Relaxed surfaces of Pt3CdO6 (Cmmm)

Miller indices refer to the conventional cell with roughly a = 7.2 Å, b = 10.2 Å, c = 3.2 Å. A slab's termination, or an adsorbate's site, needn't be the most stable one. Unless it was free, the lattice is the bulk crystal's, which may come from another functional.

A (021) slab with H2O added as an adsorbate (3 Cd, 2 H, 19 O and 9 Pt atoms), relaxed in r2SCAN with the first 10 atoms held:
33
Lattice="7.0137 0 0 -3.2933 6.1925 0 0 0 21.1859" pbc="T T F"
O -0.144 1.817 6.011
O 2.046 5.465 6.012
O 3.949 1.842 6.158
Cd 1.997 3.012 6.56
Pt -3.257 6.168 6.644
Pt -1.52 2.957 6.706
Pt 0.395 6.146 6.702
O 0.098 4.155 7.104
O 1.807 0.665 7.318
O 3.975 4.282 7.321
O 3.861 0.116 8.742
O 5.421 2.721 8.728
O 2.42 2.755 8.853
Pt 2.098 0.82 9.326
Pt 5.611 0.834 9.348
Cd 0.495 3.907 9.343
Pt 3.977 3.945 9.327
O -1.47 5.088 9.822
O 0.335 1.517 9.927
O 2.536 5.172 9.943
O 2.499 0.929 11.309
O 4.065 3.532 11.305
O 1.004 3.599 11.578
Pt 4.357 1.584 11.876
Pt 0.753 1.695 12.085
Cd -0.898 4.739 12.1
Pt 2.56 4.713 12.081
O -0.98 2.351 12.684
O 1.171 5.936 12.687
O -2.87 5.913 12.78
O 3.43 2.144 13.533
H -3.075 6.032 13.717
H 4.014 1.82 14.236

A (021) slab with H2O added as an adsorbate (3 Cd, 2 H, 19 O and 9 Pt atoms), relaxed in r2SCAN with the first 10 atoms held:
33
Lattice="7.0137 0 0 -3.2933 6.1925 0 0 0 21.1859" pbc="T T F"
O -0.144 1.817 6.011
O 2.046 5.465 6.012
O 3.949 1.842 6.158
Cd 1.997 3.012 6.56
Pt -3.257 6.168 6.644
Pt -1.52 2.957 6.706
Pt 0.395 6.146 6.702
O 0.098 4.155 7.104
O 1.807 0.665 7.318
O 3.975 4.282 7.321
O 3.834 0.141 8.747
O 5.387 2.736 8.737
O 2.365 2.787 8.866
Pt 2.074 0.851 9.328
Pt 5.58 0.855 9.32
Pt 3.934 3.952 9.328
Cd 0.42 3.954 9.366
O -1.521 5.119 9.82
O 0.311 1.563 9.902
O 2.48 5.171 9.917
O 2.334 1.04 11.341
O 3.887 3.63 11.338
O 0.767 3.744 11.643
Pt 0.465 1.737 11.942
Pt 2.393 4.952 11.946
Pt 4.097 1.742 12.02
Cd -1.16 4.883 12.17
O -3.096 6.061 12.493
O -1.192 2.414 12.633
O 1.024 6.095 12.649
H 0.207 5.143 14.398
O -0.663 4.734 14.514
H -0.5 3.785 14.579

A (021) slab with H2O added as an adsorbate (3 Cd, 2 H, 19 O and 9 Pt atoms), relaxed in r2SCAN with the first 10 atoms held:
33
Lattice="7.0137 0 0 -3.2933 6.1925 0 0 0 21.1859" pbc="T T F"
O -0.144 1.817 6.011
O 2.046 5.465 6.012
O 3.949 1.842 6.158
Cd 1.997 3.012 6.56
Pt -3.257 6.168 6.644
Pt -1.52 2.957 6.706
Pt 0.395 6.146 6.702
O 0.098 4.155 7.104
O 1.807 0.665 7.318
O 3.975 4.282 7.321
O 3.819 0.167 8.735
O 5.383 2.743 8.742
O 2.357 2.798 8.861
Pt 2.056 0.874 9.348
Cd 0.42 3.957 9.337
Pt 3.925 3.967 9.337
Pt 5.561 0.873 9.363
O -1.523 5.133 9.822
O 2.468 5.189 9.947
O 0.282 1.581 10.042
O 3.886 3.64 11.35
O 2.362 1.05 11.367
O 0.802 3.772 11.58
Pt 0.551 1.792 12.018
Pt 4.122 1.761 12.023
Pt 2.396 4.976 11.99
Cd -1.14 4.868 12.092
O -3.052 6.071 12.574
O -1.195 2.499 12.718
O 1.022 6.123 12.69
O 0.739 1.98 14.099
H -0.227 2.269 14.086
H 0.684 1.03 14.313

A (021) slab with NH3 added as an adsorbate (3 Cd, 3 H, 1 N, 18 O and 9 Pt atoms), relaxed in r2SCAN with the first 10 atoms held:
34
Lattice="7.0137 0 0 -3.2933 6.1925 0 0 0 21.1859" pbc="T T F"
O -0.144 1.817 6.011
O 2.046 5.465 6.012
O 3.949 1.842 6.158
Cd 1.997 3.012 6.56
Pt -3.257 6.168 6.644
Pt -1.52 2.957 6.706
Pt 0.395 6.146 6.702
O 0.098 4.155 7.104
O 1.807 0.665 7.318
O 3.975 4.282 7.321
O 3.833 0.142 8.748
O 5.387 2.737 8.739
O 2.368 2.786 8.862
Pt 2.074 0.852 9.33
Pt 5.58 0.855 9.315
Pt 3.935 3.953 9.331
Cd 0.418 3.957 9.36
O -1.525 5.122 9.832
O 0.311 1.564 9.896
O 2.481 5.171 9.91
O 2.322 1.049 11.344
O 3.876 3.637 11.343
O 0.759 3.748 11.626
Pt 0.452 1.745 11.937
Pt 2.377 4.961 11.941
Pt 4.083 1.749 12.028
Cd -1.149 4.894 12.187
O -3.123 6.077 12.501
O -1.202 2.418 12.633
O 1.007 6.097 12.645
N -1.097 4.851 14.548
H -1.082 3.887 14.856
H -1.902 5.319 14.941
H -0.251 5.313 14.859

A (021) slab with NH3 added as an adsorbate (3 Cd, 3 H, 1 N, 18 O and 9 Pt atoms), relaxed in r2SCAN with the first 10 atoms held:
34
Lattice="7.0137 0 0 -3.2933 6.1925 0 0 0 21.1859" pbc="T T F"
O -0.144 1.817 6.011
O 2.046 5.465 6.012
O 3.949 1.842 6.158
Cd 1.997 3.012 6.56
Pt -3.257 6.168 6.644
Pt -1.52 2.957 6.706
Pt 0.395 6.146 6.702
O 0.098 4.155 7.104
O 1.807 0.665 7.318
O 3.975 4.282 7.321
O 3.867 0.104 8.747
O 5.434 2.722 8.73
O 2.445 2.747 8.842
Pt 2.108 0.818 9.31
Pt 5.62 0.832 9.338
Pt 3.991 3.942 9.312
Cd 0.521 3.887 9.391
O -1.459 5.09 9.787
O 0.353 1.546 9.856
O 2.529 5.145 9.902
O 2.527 0.91 11.285
O 4.128 3.543 11.283
O 1.065 3.583 11.67
Pt 4.404 1.58 11.844
Pt 0.757 1.593 12.122
Cd -0.85 4.738 12.078
Pt 2.687 4.811 12.081
O -0.95 2.291 12.709
O -2.793 5.898 12.691
O 1.264 5.97 12.688
H 2.514 1.911 13.533
N 3.543 2.051 13.636
H 3.722 3.031 13.858
H 3.957 1.418 14.318

A (021) slab with NH3 added as an adsorbate (3 Cd, 3 H, 1 N, 18 O and 9 Pt atoms), relaxed in r2SCAN with the first 10 atoms held:
34
Lattice="7.0137 0 0 -3.2933 6.1925 0 0 0 21.1859" pbc="T T F"
O -0.144 1.817 6.011
O 2.046 5.465 6.012
O 3.949 1.842 6.158
Cd 1.997 3.012 6.56
Pt -3.257 6.168 6.644
Pt -1.52 2.957 6.706
Pt 0.395 6.146 6.702
O 0.098 4.155 7.104
O 1.807 0.665 7.318
O 3.975 4.282 7.321
O 3.844 0.135 8.73
O 5.394 2.725 8.731
O 2.381 2.787 8.863
Pt 5.592 0.85 9.322
Pt 2.074 0.857 9.321
Cd 0.44 3.914 9.345
Pt 3.951 3.952 9.328
O -1.494 5.117 9.803
O 2.498 5.173 9.932
O 0.304 1.557 9.97
O 2.403 1.054 11.343
O 3.95 3.635 11.344
O 0.865 3.742 11.626
Pt 4.126 1.743 12.022
Pt 0.657 1.762 12.045
Pt 2.478 4.973 11.965
Cd -1.035 4.914 12.083
O -2.961 6.028 12.54
O -1.142 2.448 12.747
O 1.065 6.094 12.659
H -0.952 2.269 13.692
N 1.053 2.025 13.986
H 1.838 2.671 14.056
H 1.4 1.133 14.333

A (021) slab with NH3 added as an adsorbate (3 Cd, 3 H, 1 N, 18 O and 9 Pt atoms), relaxed in r2SCAN with the first 10 atoms held:
34
Lattice="7.0137 0 0 -3.2933 6.1925 0 0 0 21.1859" pbc="T T F"
O -0.144 1.817 6.011
O 2.046 5.465 6.012
O 3.949 1.842 6.158
Cd 1.997 3.012 6.56
Pt -3.257 6.168 6.644
Pt -1.52 2.957 6.706
Pt 0.395 6.146 6.702
O 0.098 4.155 7.104
O 1.807 0.665 7.318
O 3.975 4.282 7.321
O 3.823 0.168 8.732
O 5.391 2.743 8.74
O 2.365 2.801 8.861
Pt 2.062 0.879 9.35
Cd 0.43 3.95 9.341
Pt 3.935 3.97 9.332
Pt 5.569 0.87 9.352
O -1.512 5.137 9.818
O 2.476 5.189 9.933
O 0.278 1.574 10.049
O 3.915 3.656 11.347
O 2.403 1.062 11.369
O 0.848 3.795 11.591
Pt 0.605 1.814 12.039
Pt 4.178 1.782 12.033
Pt 2.444 5.008 11.997
Cd -1.116 4.862 12.079
O -3.005 6.087 12.589
O -1.145 2.525 12.736
O 1.081 6.152 12.718
N 1.136 2.07 13.987
H 2.123 2.316 14.064
H 0.946 1.179 14.441
H 0.529 2.786 14.377

A (021) slab (3 Cd, 18 O and 9 Pt atoms), relaxed in r2SCAN with the first 10 atoms held:
30
Lattice="7.0137 0 0 -3.2933 6.1925 0 0 0 21.1859" pbc="T T F"
O -0.144 1.817 6.011
O 2.046 5.465 6.012
O 3.949 1.842 6.158
Cd 1.997 3.012 6.56
Pt -3.257 6.168 6.644
Pt -1.52 2.957 6.706
Pt 0.395 6.146 6.702
O 0.098 4.155 7.104
O 1.807 0.665 7.318
O 3.975 4.282 7.321
O 3.818 0.166 8.741
O 5.375 2.75 8.741
O 2.354 2.8 8.859
Pt 2.055 0.873 9.344
Pt 5.561 0.872 9.344
Cd 0.407 3.969 9.342
Pt 3.915 3.969 9.344
O -1.537 5.138 9.829
O 0.291 1.578 9.948
O 2.455 5.188 9.947
O 2.3 1.084 11.368
O 3.853 3.656 11.366
O 0.714 3.785 11.581
Pt 0.418 1.794 11.984
Pt 4.071 1.77 12.044
Pt 2.333 4.982 11.98
Cd -1.184 4.93 12.128
O -3.136 6.098 12.528
O -1.232 2.473 12.679
O 0.957 6.12 12.677
